Relaxed point defects in MnP4 (C2/c)

Each is one defect in a periodic cell, named by the atoms that it adds and removes. Nearby atoms may have rearranged, and its site needn't be the most stable one. Unless it was free, the lattice is the bulk crystal's, which may come from another functional.

Fe in place of one Mn atom (FeMn23P96, charge -2, atomic moments summing to 1.1 μB), loosely relaxed in r2SCAN:
120
Lattice="5.2374 -7.6261 0.0014 5.2374 7.6261 0.0014 -1.8409 0 21.6801" pbc="T T T"
P 5.975 -3.379 0.78
P 0.73 -0.844 0.799
P 5.966 1.701 0.847
P 8.033 -0.931 1.047
P 2.804 -3.481 1.073
P 2.794 1.608 1.064
Mn 4.341 -1.909 1.517
Mn 9.569 0.63 1.513
Mn 4.326 3.181 1.542
P 5.93 -5.445 1.597
P 5.944 -0.374 1.635
P 5.935 4.711 1.629
P 7.925 -2.965 1.806
P 2.691 -0.437 1.797
P 7.925 2.106 1.825
P 6.628 -4.995 3.64
P 1.391 -2.46 3.674
P 4.667 -2.422 3.672
P 6.633 0.076 3.683
P 9.921 0.13 3.678
P 4.66 2.672 3.696
Mn 3.007 -0.99 3.906
Mn 8.243 1.557 3.938
Mn 3.008 4.125 3.924
P 4.556 -4.515 4.317
P 4.559 0.563 4.34
P 4.567 5.669 4.361
P 1.445 0.67 4.614
P 6.664 -1.89 4.665
P 6.662 3.197 4.674
P 2.946 -1.889 6.147
P 2.973 3.209 6.133
P 8.236 0.627 6.21
P 5.08 -4.525 6.467
P 5.067 0.556 6.503
P 5.074 5.696 6.551
Mn 1.46 1.613 6.716
Mn 6.606 -1.002 6.917
Mn 6.613 4.091 6.923
P 4.922 -2.435 7.127
P 2.969 0.093 7.119
P 4.932 2.663 7.125
P 2.996 -5.037 7.176
P -0.194 0.179 7.237
P 2.993 5.16 7.168
P 1.513 1.98 8.928
P 1.609 -3.031 9.047
P 6.848 -0.503 9.049
P 3.575 -0.409 9.197
P 3.575 4.635 9.225
P 3.592 -5.529 9.262
Mn 5.182 -1.968 9.3
Mn 5.193 3.109 9.314
Fe -0.131 0.512 9.507
P 6.694 -3.594 9.727
P 1.476 -0.992 9.808
P 6.722 1.543 9.774
P 3.5 1.651 10.013
P 3.559 -3.435 10.064
P 8.753 -0.939 10.095
P 5.025 -1.709 11.619
P 5.018 3.371 11.633
P -0.228 0.826 11.71
P 1.858 -1.603 11.926
P 7.088 0.935 11.916
P 1.842 3.466 11.879
Mn 3.392 -3.171 12.373
Mn 8.613 -0.643 12.403
P 4.98 0.362 12.437
Mn 3.38 1.91 12.359
P 4.991 -4.715 12.478
P 4.984 5.447 12.465
P 6.967 -2.121 12.644
P 6.973 2.979 12.649
P 1.732 0.436 12.675
P 5.681 -5.157 14.527
P 3.717 -2.666 14.53
P 5.674 -0.086 14.488
P 8.947 -0.136 14.549
P 3.723 2.411 14.523
P 5.677 5.003 14.516
Mn 2.048 -4.102 14.759
Mn 7.283 -1.583 14.764
Mn 2.047 0.981 14.779
P 3.604 -5.654 15.183
P 3.605 -0.57 15.17
P 3.609 4.504 15.187
P 5.711 -3.192 15.521
P 0.473 -0.655 15.522
P 5.723 1.881 15.479
P 2.005 -3.195 17.007
P 7.26 -0.667 16.992
P 2.032 1.903 17.036
P 4.117 -5.636 17.345
P 4.123 -0.553 17.324
P 4.12 4.498 17.359
Mn 5.719 0.961 17.631
Mn 0.433 -1.549 17.749
Mn 5.665 -4.081 17.75
P 2.037 -5.163 17.992
P 3.993 -2.646 17.983
P -1.239 -0.116 17.982
P 2.048 -0.057 18.02
P 4.04 2.413 18.032
P 2.048 5.013 18.014
P 5.908 0.51 19.832
P 0.712 -2.065 19.882
P 0.705 3.033 19.885
P 2.688 -4.669 20.05
Mn 4.293 -3.119 20.145
P 2.699 0.435 20.079
P 2.685 5.514 20.065
Mn -0.936 -0.587 20.154
Mn 4.253 1.993 20.264
P 5.82 -1.522 20.59
P 0.593 0.988 20.613
P 5.824 3.524 20.635
P 2.662 -1.644 20.885
P 7.876 0.887 20.863
P 2.638 3.46 20.908

Fe in place of one Mn atom (FeMn23P96, atomic moments summing to 1.1 μB), relaxed in r2SCAN:
120
Lattice="5.2374 -7.6261 0.0014 5.2374 7.6261 0.0014 -1.8409 0 21.6801" pbc="T T T"
P 5.982 -3.404 0.79
P 0.743 -0.869 0.796
P 5.982 1.675 0.8
P 2.809 -3.503 1.063
P 8.046 -0.957 1.06
P 2.808 1.582 1.06
Mn 4.345 -1.933 1.513
Mn 9.581 0.608 1.519
Mn 4.344 3.15 1.519
P 5.944 -5.475 1.605
P 5.947 -0.398 1.618
P 5.946 4.685 1.621
P 7.937 -2.997 1.799
P 2.698 -0.461 1.797
P 7.936 2.083 1.808
P 6.631 -5.011 3.646
P 1.392 -2.481 3.668
P 4.67 -2.437 3.674
P 6.628 0.064 3.67
P 9.908 0.109 3.681
P 4.667 2.649 3.682
Mn 3.004 -1.007 3.915
Mn 8.238 1.541 3.933
Mn 3.009 4.097 3.919
P 4.555 -4.532 4.323
P 4.554 0.547 4.334
P 4.565 5.643 4.349
P 1.436 0.643 4.612
P 6.66 -1.9 4.66
P 6.659 3.18 4.668
P 2.974 3.208 6.132
P 2.938 -1.905 6.155
P 8.2 0.627 6.192
P 5.051 -4.526 6.487
P 5.048 0.551 6.502
P 5.053 5.661 6.533
Mn 1.405 1.58 6.802
Mn 6.598 -0.998 6.913
Mn 6.602 4.085 6.92
P 4.918 -2.434 7.14
P 2.963 0.066 7.143
P 4.929 2.651 7.139
P 2.977 -5.034 7.177
P -0.269 0.135 7.182
P 2.971 5.151 7.169
P 1.621 -3.02 9.042
P 6.859 -0.481 9.041
P 1.582 2.04 8.99
P 3.593 -0.401 9.216
P 3.595 4.656 9.228
P 3.6 -5.504 9.254
Mn 5.196 -1.951 9.309
Mn 5.206 3.124 9.316
Fe -0.088 0.55 9.443
P 6.717 -3.546 9.759
P 1.496 -0.981 9.801
P 6.734 1.56 9.78
P 3.537 1.666 10.036
P 3.571 -3.416 10.065
P 8.779 -0.905 10.074
P 5.032 -1.682 11.636
P 5.031 3.395 11.638
P -0.213 0.855 11.684
P 1.863 -1.583 11.926
P 7.098 0.959 11.919
P 1.857 3.497 11.901
Mn 3.397 -3.147 12.379
Mn 8.627 -0.614 12.385
Mn 3.393 1.934 12.37
P 4.996 -4.689 12.472
P 4.992 0.392 12.456
P 4.992 5.471 12.463
P 6.975 -2.089 12.653
P 1.743 0.459 12.664
P 6.98 3.001 12.657
P 5.676 -5.143 14.522
P 3.715 -2.651 14.54
P 5.673 -0.062 14.511
P 8.95 -0.113 14.543
P 3.715 2.433 14.533
P 5.674 5.02 14.516
Mn 2.043 -4.09 14.777
Mn 7.278 -1.55 14.776
Mn 2.043 0.997 14.78
P 3.601 -5.638 15.181
P 3.601 -0.552 15.179
P 3.6 4.529 15.179
P 5.705 -3.178 15.521
P 0.468 -0.638 15.516
P 5.706 1.904 15.513
P 1.996 -3.177 17.017
P 7.233 -0.635 17.016
P 1.996 1.908 17.019
P 4.1 -5.626 17.345
P 4.101 -0.543 17.344
P 4.1 4.541 17.344
Mn 0.42 -1.535 17.747
Mn 5.657 1.008 17.747
Mn 5.659 -4.076 17.751
P 2.029 -5.139 18.014
P 3.99 -2.641 17.994
P -1.248 -0.099 17.992
P 2.03 -0.055 18.014
P 3.99 2.443 17.996
P 2.03 5.029 18.014
P 0.721 -2.074 19.872
P 5.96 0.47 19.871
P 0.722 3.011 19.873
P 2.71 -4.676 20.06
P 2.71 0.407 20.061
P 2.71 5.491 20.061
Mn 4.312 -3.14 20.153
Mn -0.926 -0.599 20.153
Mn 4.312 1.943 20.157
P 5.847 -1.57 20.612
P 0.61 0.97 20.613
P 5.847 3.512 20.617
P 2.676 -1.665 20.878
P 7.913 0.877 20.88
P 2.676 3.419 20.881

Fe in place of one Mn atom (FeMn63P256, charge +1), relaxed in r2SCAN:
320
Lattice="10.4749 -10.1682 0.0028 10.4749 10.1682 0.0028 -1.8409 0 21.6801" pbc="T T T"
P 11.203 -5.959 0.801
P 5.967 -3.418 0.799
P 16.44 -3.417 0.801
P 11.203 -0.875 0.799
P 5.967 1.667 0.798
P 16.44 1.667 0.802
P 11.204 4.209 0.8
P 11.203 9.293 0.799
P 8.031 -6.055 1.069
P 13.269 -3.513 1.069
P 8.032 -0.972 1.068
P 18.505 -0.971 1.071
P 2.795 1.571 1.066
P 13.268 1.571 1.069
P 8.031 4.114 1.067
P 13.268 6.655 1.07
Mn 9.563 -4.488 1.528
Mn 4.325 -1.945 1.526
Mn 14.8 -1.944 1.528
Mn 9.563 0.597 1.527
Mn 20.037 0.598 1.531
Mn 4.325 3.14 1.525
Mn 14.8 3.139 1.529
Mn 9.563 5.682 1.527
P 11.167 -8.035 1.617
P 5.929 -5.493 1.617
P 11.166 -2.95 1.617
P 5.929 -0.408 1.616
P 16.403 -0.407 1.619
P 11.166 2.135 1.618
P 5.929 4.677 1.615
P 11.165 7.219 1.617
P 13.151 -5.553 1.811
P 7.913 -3.011 1.813
P 2.677 -0.47 1.807
P 13.15 -0.469 1.812
P 7.914 2.074 1.811
P 18.387 2.074 1.815
P 13.151 4.615 1.813
P 7.914 7.157 1.81
P 11.841 -7.57 3.67
P 6.604 -5.033 3.671
P 9.882 -4.986 3.69
P 11.839 -2.488 3.67
P 4.646 -2.446 3.686
P 15.116 -2.445 3.689
P 6.605 0.052 3.67
P 9.881 0.098 3.688
P 17.076 0.052 3.673
P 20.354 0.096 3.689
P 4.646 2.639 3.684
P 11.84 2.595 3.671
P 15.118 2.638 3.691
P 6.603 5.137 3.669
P 9.882 5.181 3.687
P 11.841 7.678 3.671
Mn 13.447 -6.094 3.938
Mn 8.211 -3.551 3.939
Mn 2.973 -1.007 3.936
Mn 13.447 -1.008 3.937
Mn 8.21 1.535 3.936
Mn 18.687 1.534 3.945
Mn 13.448 4.076 3.939
Mn 8.212 6.62 3.938
P 9.768 -7.083 4.339
P 4.531 -4.543 4.338
P 15.005 -4.541 4.339
P 9.767 -1.998 4.339
P 4.533 0.543 4.335
P 15.003 0.542 4.339
P 9.767 3.086 4.338
P 9.768 8.171 4.337
P 11.868 -4.452 4.669
P 6.632 -1.912 4.669
P 17.105 -1.913 4.669
P 1.398 0.628 4.654
P 11.868 0.631 4.67
P 6.633 3.172 4.666
P 17.105 3.171 4.673
P 11.869 5.713 4.669
P 8.153 -4.451 6.177
P 2.917 -1.915 6.17
P 13.39 -1.909 6.176
P 8.154 0.633 6.175
P 18.62 0.63 6.182
P 2.922 3.179 6.167
P 13.391 3.173 6.177
P 8.154 5.715 6.172
P 10.254 -7.076 6.511
P 5.019 -4.542 6.506
P 15.491 -4.542 6.507
P 10.255 -1.997 6.507
P 5.018 0.543 6.504
P 15.488 0.544 6.507
P 10.255 3.085 6.506
P 10.255 8.162 6.511
Mn 6.579 -6.095 6.914
Mn 11.813 -3.548 6.91
Mn 6.572 -1.006 6.91
Mn 17.051 -1.006 6.91
Mn 1.326 1.53 6.926
Mn 11.813 1.536 6.91
Mn 6.574 4.078 6.908
Mn 11.812 6.62 6.91
P -0.327 0.103 7.131
P 8.185 -7.574 7.176
P 10.142 -4.981 7.159
P 13.417 -5.029 7.176
P 8.183 -2.487 7.176
P 4.906 -2.446 7.156
P 15.377 -2.445 7.158
P 2.946 0.047 7.171
P 10.142 0.098 7.157
P 13.418 0.054 7.176
P 4.907 2.638 7.154
P 8.183 2.596 7.175
P 15.38 2.639 7.159
P 13.422 5.136 7.176
P 10.142 5.179 7.157
P 8.18 7.679 7.172
P 6.874 -5.55 9.035
P 12.11 -3.005 9.033
P 6.872 -0.465 9.033
P 17.346 -0.462 9.026
P 1.648 2.086 9.019
P 12.11 2.077 9.033
P 6.874 4.618 9.03
P 12.106 7.157 9.03
P 8.847 -8.025 9.236
P 14.092 -5.492 9.227
P 8.857 -2.944 9.229
P 3.621 -0.403 9.225
P 14.094 -0.405 9.229
P 8.858 2.136 9.227
P 14.093 4.679 9.23
P 8.863 7.216 9.22
Mn 10.46 -4.484 9.321
Mn 5.218 -1.94 9.32
Mn 15.704 -1.942 9.321
Fe -0.02 0.6 9.333
Mn 10.462 0.6 9.32
Mn 5.218 3.139 9.318
Mn 15.702 3.14 9.323
Mn 10.462 5.684 9.319
P 11.985 -6.047 9.785
P 6.757 -3.509 9.779
P 1.526 -0.976 9.786
P 11.993 -0.967 9.779
P 6.757 1.574 9.779
P 17.225 1.573 9.784
P 11.994 4.115 9.78
P 6.758 6.659 9.778
P 3.581 -3.412 10.046
P 14.056 -3.416 10.047
P 8.821 -0.871 10.046
P 14.057 1.669 10.047
P 8.82 4.209 10.045
P 8.814 9.292 10.038
P 8.826 -5.949 10.054
P 3.583 1.667 10.053
P 10.284 -4.208 11.644
P 5.047 -1.67 11.643
P 15.521 -1.67 11.643
P 10.283 0.873 11.642
P 5.049 3.417 11.641
P 15.519 3.414 11.644
P 10.283 5.953 11.642
P 10.288 -9.29 11.651
P 12.35 -6.657 11.914
P 7.109 -4.116 11.91
P 1.872 -1.577 11.915
P 12.347 -1.574 11.91
P 7.112 0.967 11.91
P 17.582 0.969 11.913
P 12.347 3.508 11.911
P 7.112 6.05 11.908
Mn 8.643 -5.684 12.365
Mn 3.402 -3.14 12.362
Mn 13.881 -3.142 12.365
Mn 8.642 -0.601 12.366
Mn 19.126 -0.595 12.351
Mn 3.407 1.943 12.364
Mn 13.88 1.942 12.366
Mn 8.642 4.484 12.364
P 10.247 -7.212 12.46
P 5.008 -4.679 12.459
P 10.246 -2.135 12.46
P 5.012 0.403 12.46
P 15.481 0.405 12.461
P 10.245 2.946 12.46
P 5.01 5.491 12.459
P 10.247 8.027 12.46
P 1.766 0.467 12.649
P 6.992 -7.159 12.654
P 12.232 -4.617 12.655
P 6.995 -2.078 12.654
P 17.469 -2.078 12.654
P 12.231 0.465 12.655
P 6.995 3.006 12.654
P 12.231 5.547 12.655
P 10.921 -7.683 14.513
P 8.961 -5.183 14.531
P 5.684 -5.14 14.512
P 3.724 -2.642 14.53
P 10.922 -2.598 14.512
P 14.2 -2.64 14.531
P 5.685 -0.056 14.513
P 8.962 -0.1 14.53
P 16.16 -0.054 14.513
P 19.438 -0.1 14.532
P 3.726 2.443 14.532
P 14.199 2.442 14.531
P 10.922 2.485 14.512
P 5.686 5.028 14.511
P 8.962 4.983 14.529
P 10.922 7.568 14.514
Mn 7.293 -6.621 14.776
Mn 12.53 -4.079 14.777
Mn 7.292 -1.537 14.777
Mn 17.771 -1.536 14.772
Mn 2.054 1.005 14.771
Mn 12.53 1.004 14.777
Mn 7.293 3.547 14.776
Mn 12.529 6.089 14.776
P 8.848 -8.172 15.178
P 8.849 -3.087 15.179
P 3.613 -0.546 15.178
P 14.087 -0.545 15.181
P 8.85 1.996 15.18
P 3.613 4.54 15.178
P 14.087 4.538 15.181
P 8.85 7.079 15.178
P 10.951 -5.717 15.51
P 5.714 -3.176 15.509
P 16.188 -3.177 15.512
P 0.476 -0.636 15.507
P 10.951 -0.635 15.511
P 5.715 1.908 15.51
P 16.188 1.909 15.513
P 10.951 4.449 15.51
P 7.236 -5.717 17.017
P 1.999 -3.176 17.015
P 12.474 -3.175 17.018
P 7.236 -0.634 17.017
P 17.711 -0.634 17.02
P 1.999 1.909 17.016
P 12.473 1.909 17.017
P 7.236 4.45 17.016
P 9.337 -8.174 17.347
P 9.337 -3.089 17.348
P 4.099 -0.546 17.346
P 14.574 -0.546 17.349
P 9.338 1.995 17.348
P 4.101 4.538 17.346
P 14.574 4.538 17.349
P 9.337 7.079 17.347
Mn 10.894 -6.623 17.747
Mn 5.656 -4.08 17.748
Mn 0.419 -1.538 17.745
Mn 10.894 -1.538 17.75
Mn 5.656 1.004 17.748
Mn 10.894 3.546 17.75
Mn 5.657 6.089 17.748
Mn 16.131 1.004 17.751
P 7.264 -7.682 18.014
P 9.224 -5.185 17.997
P 12.502 -5.14 18.015
P 3.987 -2.642 17.995
P 7.264 -2.599 18.014
P 14.461 -2.642 17.999
P -1.251 -0.101 17.993
P 2.027 -0.056 18.012
P 9.224 -0.101 17.997
P 12.501 -0.056 18.015
P 3.988 2.442 17.996
P 14.461 2.442 17.999
P 7.265 2.486 18.014
P 9.224 4.983 17.997
P 12.502 5.028 18.016
P 7.264 7.569 18.013
P 11.192 -7.16 19.874
P 5.954 -4.619 19.873
P 0.717 -2.078 19.871
P 11.191 -2.077 19.874
P 5.955 0.465 19.873
P 16.428 0.466 19.876
P 11.191 3.007 19.874
P 5.954 5.55 19.872
P 7.94 -7.221 20.067
P 13.177 -4.68 20.069
P 7.94 -2.138 20.067
P 2.703 0.405 20.066
P 13.177 0.404 20.069
P 7.94 2.946 20.067
P 13.177 5.489 20.069
P 7.939 8.031 20.067
Mn 9.543 -5.685 20.16
Mn 4.305 -3.142 20.159
Mn 14.78 -3.143 20.162
Mn -0.932 -0.6 20.157
Mn 9.543 -0.6 20.16
Mn 4.306 1.942 20.159
Mn 14.78 1.942 20.162
Mn 9.543 4.484 20.16
P 5.837 -6.659 20.616
P 11.075 -4.117 20.617
P 5.837 -1.574 20.616
P 16.311 -1.574 20.618
P 0.6 0.968 20.613
P 11.075 0.968 20.616
P 5.838 3.51 20.615
P 11.074 6.051 20.617
P 7.902 -9.296 20.883
P 7.901 -4.212 20.885
P 2.664 -1.671 20.882
P 13.139 -1.67 20.886
P 7.902 0.872 20.885
P 2.665 3.414 20.882
P 13.139 3.414 20.887
P 7.902 5.956 20.883

Nb in place of one Mn atom (Mn23NbP96, charge -2), loosely relaxed in r2SCAN:
120
Lattice="5.2374 -7.6261 0.0014 5.2374 7.6261 0.0014 -1.8409 0 21.6801" pbc="T T T"
P 5.967 -3.405 0.771
P 0.73 -0.871 0.793
P 5.972 1.678 0.796
P 8.033 -0.959 1.048
P 2.8 -3.5 1.051
P 2.784 1.587 1.061
Mn 4.335 -1.923 1.472
Mn 9.563 0.606 1.486
Mn 4.332 3.144 1.499
P 5.919 -5.46 1.606
P 5.935 -0.397 1.606
P 5.935 4.679 1.613
P 7.92 -3.001 1.785
P 2.691 -0.464 1.78
P 7.925 2.083 1.796
P 4.656 -2.463 3.63
P 9.892 0.102 3.649
P 6.608 -5.041 3.676
P 6.608 0.051 3.662
P 4.651 2.636 3.672
P 6.617 5.133 3.666
Mn 3 -1.029 3.879
Mn 8.211 1.53 3.906
Mn 3.006 4.093 3.881
P 4.522 -4.534 4.319
P 4.539 0.529 4.34
P 4.543 5.641 4.323
P 6.641 -1.931 4.643
P 1.425 0.574 4.554
P 6.635 3.173 4.664
P 3.002 3.221 6.072
P 2.927 -1.901 6.166
P 8.096 0.619 6.172
P 4.921 -4.455 6.497
P 5.083 0.538 6.498
P 4.99 5.647 6.522
Mn 6.576 -1.046 6.91
Nb 1.342 1.586 6.877
Mn 6.566 4.115 6.919
P 4.87 -2.42 7.149
P 4.93 2.648 7.135
P 2.886 -5.029 7.164
P 3.028 0.012 7.186
P -0.428 0.057 7.166
P 2.94 5.107 7.156
P 1.629 -3.017 9.043
P 6.863 -0.502 9.042
P 3.604 -5.512 9.22
P 1.64 2.065 9.163
P 3.602 4.65 9.223
Mn 5.219 -1.976 9.345
P 3.641 -0.426 9.256
Mn 5.211 3.128 9.33
Mn -0.06 0.558 9.392
P 6.755 -3.533 9.827
P 1.513 -0.976 9.784
P 6.745 1.554 9.77
P 3.576 -3.437 10.049
P 8.811 -0.894 10.051
P 3.598 1.654 10.098
P 5.051 -1.694 11.648
P -0.191 0.853 11.644
P 5.047 3.399 11.641
P 1.881 -1.583 11.914
P 7.114 0.955 11.912
P 1.894 3.522 11.956
Mn 3.414 -3.155 12.389
Mn 8.639 -0.612 12.402
Mn 3.423 1.934 12.415
P 5.018 -4.695 12.468
P 5.014 0.391 12.468
P 5.008 5.479 12.46
P 6.991 -2.082 12.692
P 1.757 0.46 12.663
P 6.996 3 12.653
P 5.685 -5.141 14.519
P 3.726 -2.649 14.535
P 5.687 -0.056 14.521
P 8.965 -0.102 14.541
P 3.727 2.438 14.548
P 5.684 5.026 14.511
Mn 2.05 -4.087 14.783
Mn 7.291 -1.532 14.807
Mn 2.052 0.998 14.792
P 3.613 -5.632 15.181
P 3.61 -0.548 15.18
P 3.611 4.539 15.185
P 5.717 -3.173 15.519
P 0.48 -0.634 15.514
P 5.716 1.91 15.519
P 2.003 -3.172 17.008
P 7.239 -0.629 17.02
P 2.002 1.912 17.013
P 4.107 -5.621 17.343
P 4.106 -0.538 17.341
P 4.107 4.548 17.344
Mn 5.665 -4.073 17.745
Mn 0.424 -1.528 17.745
Mn 5.661 1.015 17.748
P 2.034 -5.133 18.01
P 3.996 -2.636 17.989
P -1.244 -0.094 17.994
P 2.034 -0.049 18.012
P 3.993 2.449 17.995
P 2.036 5.034 18.015
P 0.723 -2.074 19.864
P 5.961 0.473 19.865
P 0.72 3.011 19.866
P 2.71 -4.673 20.054
Mn 4.312 -3.135 20.135
Mn -0.925 -0.6 20.148
P 2.707 0.408 20.058
Mn 4.31 1.944 20.149
P 2.708 5.49 20.061
P 5.842 -1.567 20.603
P 0.605 0.972 20.613
P 5.844 3.512 20.61
P 2.675 -1.667 20.864
P 7.912 0.878 20.875
P 2.669 3.417 20.881

Nb in place of one Mn atom (Mn23NbP96, atomic moments summing to 1.8 μB), loosely relaxed in r2SCAN:
120
Lattice="5.2374 -7.6261 0.0014 5.2374 7.6261 0.0014 -1.8409 0 21.6801" pbc="T T T"
P 5.974 -3.412 0.77
P 0.732 -0.878 0.783
P 5.969 1.667 0.787
P 2.799 -3.512 1.048
P 8.035 -0.967 1.041
P 2.795 1.575 1.05
Mn 4.335 -1.942 1.492
Mn 9.563 0.6 1.493
Mn 4.334 3.139 1.508
P 5.925 -5.478 1.585
P 5.935 -0.409 1.598
P 5.935 4.674 1.603
P 7.924 -3.007 1.779
P 2.692 -0.475 1.775
P 7.92 2.072 1.787
P 6.613 -5.038 3.642
P 4.655 -2.459 3.645
P 6.605 0.045 3.649
P 9.884 0.089 3.637
P 4.65 2.632 3.665
P 6.615 5.128 3.653
Mn 2.994 -1.028 3.892
Mn 8.213 1.523 3.914
Mn 3 4.087 3.891
P 4.517 -4.547 4.29
P 4.538 0.528 4.327
P 4.54 5.633 4.314
P 1.42 0.575 4.519
P 6.641 -1.927 4.638
P 6.631 3.174 4.655
P 3.007 3.245 6.071
P 2.907 -1.894 6.159
P 8.099 0.624 6.158
P 4.858 -4.411 6.461
P 5.075 0.548 6.492
P 4.992 5.645 6.504
Mn 6.57 -1.019 6.903
Nb 1.317 1.585 6.896
Mn 6.563 4.106 6.92
P 4.914 2.652 7.148
P 2.873 -5.029 7.176
P 4.86 -2.395 7.161
P -0.461 0.047 7.179
P 3.065 -0.003 7.209
P 2.936 5.122 7.165
P 1.626 -3.012 9.048
P 6.863 -0.485 9.042
P 3.6 -5.493 9.232
P 1.655 2.06 9.206
P 3.606 4.663 9.228
Mn 5.217 -1.962 9.335
P 3.645 -0.423 9.278
Mn 5.207 3.134 9.323
Mn -0.049 0.582 9.359
P 6.76 -3.518 9.833
P 1.512 -0.976 9.792
P 6.741 1.56 9.783
P 3.574 -3.424 10.061
P 8.808 -0.883 10.054
P 3.61 1.659 10.118
P 5.051 -1.686 11.662
P -0.186 0.865 11.653
P 5.05 3.407 11.655
P 1.881 -1.577 11.924
P 7.116 0.96 11.921
P 1.893 3.521 11.963
Mn 3.413 -3.148 12.382
Mn 8.648 -0.604 12.388
Mn 3.425 1.94 12.407
P 5.019 -4.687 12.476
P 5.018 0.395 12.479
P 5.012 5.484 12.467
P 6.998 -2.072 12.685
P 1.762 0.465 12.667
P 6.999 3.003 12.659
P 5.688 -5.141 14.526
P 3.73 -2.648 14.54
P 5.691 -0.056 14.529
P 8.968 -0.102 14.543
P 5.688 5.028 14.519
P 3.731 2.439 14.555
Mn 2.056 -4.085 14.779
Mn 7.295 -1.534 14.795
Mn 2.057 1 14.788
P 3.615 -5.632 15.182
P 3.614 -0.549 15.182
P 3.614 4.538 15.187
P 5.719 -3.173 15.523
P 0.483 -0.632 15.517
P 5.719 1.911 15.524
P 2.004 -3.175 17.013
P 7.241 -0.633 17.022
P 2.003 1.909 17.018
P 4.107 -5.626 17.345
P 4.107 -0.542 17.344
P 4.108 4.543 17.346
Mn 5.664 -4.077 17.748
Mn 0.426 -1.534 17.746
Mn 5.662 1.01 17.748
P 2.034 -5.139 18.009
P 3.996 -2.641 17.99
P -1.242 -0.1 17.992
P 2.035 -0.055 18.011
P 3.994 2.444 17.995
P 2.036 5.029 18.013
P 0.723 -2.079 19.864
P 5.96 0.465 19.864
P 0.723 3.006 19.865
P 2.711 -4.68 20.053
Mn 4.313 -3.145 20.145
Mn -0.923 -0.605 20.149
P 2.71 0.403 20.056
P 2.711 5.485 20.058
Mn 4.312 1.938 20.153
P 5.844 -1.576 20.599
P 0.608 0.963 20.605
P 5.846 3.505 20.605
P 2.676 -1.672 20.864
P 7.913 0.871 20.865
P 2.673 3.412 20.874

Nb in place of one Mn atom (Mn23NbP96, charge +2), loosely relaxed in r2SCAN:
120
Lattice="5.2374 -7.6261 0.0014 5.2374 7.6261 0.0014 -1.8409 0 21.6801" pbc="T T T"
P 5.958 -3.414 0.79
P 0.724 -0.875 0.789
P 5.956 1.668 0.789
P 2.79 -3.51 1.052
P 8.024 -0.969 1.057
P 2.787 1.573 1.061
Mn 4.32 -1.942 1.522
Mn 9.557 0.598 1.518
Mn 4.32 3.138 1.523
P 5.92 -5.488 1.601
P 5.919 -0.408 1.6
P 5.927 4.673 1.596
P 7.909 -3.013 1.795
P 2.673 -0.468 1.8
P 7.909 2.073 1.784
P 6.59 -5.03 3.646
P 6.59 0.053 3.641
P 6.602 5.134 3.638
P 4.637 -2.445 3.672
P 9.87 0.092 3.655
P 4.633 2.635 3.676
Mn 2.967 -1.011 3.932
Mn 8.193 1.537 3.914
Mn 2.966 4.071 3.922
P 4.516 -4.542 4.312
P 4.524 0.538 4.324
P 4.526 5.605 4.275
P 6.632 -1.911 4.642
P 1.388 0.633 4.634
P 6.626 3.174 4.637
P 2.92 -1.915 6.144
P 8.104 0.643 6.073
P 2.923 3.172 6.154
P 5.01 5.608 6.433
P 5.013 -4.525 6.476
P 5.026 0.547 6.49
Mn 6.582 -1.002 6.902
P -0.369 0.093 6.878
Mn 1.348 1.533 6.874
Mn 6.578 4.086 6.911
P 2.929 -5.026 7.134
P 4.905 -2.435 7.135
P 4.909 2.645 7.145
P 2.959 0.038 7.159
P 2.952 5.143 7.156
P 1.645 -3.017 9.028
P 6.861 -0.466 9.017
P 1.788 2.169 8.962
P 3.68 -0.388 9.218
Nb 0.034 0.596 9.172
P 3.624 4.704 9.226
P 3.485 -5.391 9.25
Mn 5.219 -1.951 9.31
Mn 5.229 3.156 9.323
P 6.769 -3.499 9.784
P 6.694 1.567 9.804
P 1.663 -1.045 9.904
P 3.582 -3.377 10.094
P 8.73 -0.924 10.113
P 3.636 1.693 10.066
P 5.056 -1.673 11.658
P 5.056 3.421 11.657
P -0.198 0.882 11.755
P 7.107 0.97 11.942
P 1.885 3.503 11.919
P 1.905 -1.593 12.017
Mn 3.421 -3.145 12.398
Mn 8.637 -0.607 12.409
Mn 3.419 1.947 12.373
P 5.033 -4.673 12.509
P 5.01 0.399 12.483
P 5.012 5.481 12.493
P 6.992 -2.084 12.679
P 1.772 0.476 12.699
P 6.996 3.01 12.68
P 5.687 -0.053 14.538
P 5.69 5.031 14.547
P 5.7 -5.122 14.559
P 3.732 -2.648 14.574
P 8.964 -0.106 14.571
P 3.736 2.441 14.552
Mn 2.061 -4.083 14.788
Mn 7.292 -1.542 14.787
Mn 2.065 1.013 14.795
P 3.617 -5.63 15.2
P 3.614 -0.544 15.201
P 3.613 4.536 15.198
P 0.482 -0.626 15.539
P 5.721 1.913 15.535
P 5.719 -3.164 15.554
P 1.998 -3.175 17.036
P 7.236 -0.633 17.034
P 1.998 1.912 17.041
P 4.103 -5.624 17.364
P 4.102 -0.541 17.364
P 4.102 4.542 17.362
Mn 5.657 -4.073 17.764
Mn 0.42 -1.533 17.756
Mn 5.657 1.008 17.756
P 2.03 -5.14 18.024
P 3.988 -2.64 18.009
P -1.249 -0.098 18.003
P 2.029 -0.055 18.027
P 3.989 2.443 18.006
P 2.03 5.03 18.028
P 0.716 -2.078 19.877
P 5.953 0.464 19.878
P 0.715 3.006 19.882
P 2.703 -4.682 20.069
P 2.703 0.403 20.072
P 2.704 5.488 20.072
Mn 4.305 -3.145 20.161
Mn -0.931 -0.603 20.157
Mn 4.306 1.939 20.159
P 5.837 -1.579 20.616
P 0.6 0.963 20.618
P 5.839 3.505 20.613
P 2.667 -1.673 20.883
P 7.905 0.869 20.881
P 2.667 3.411 20.884
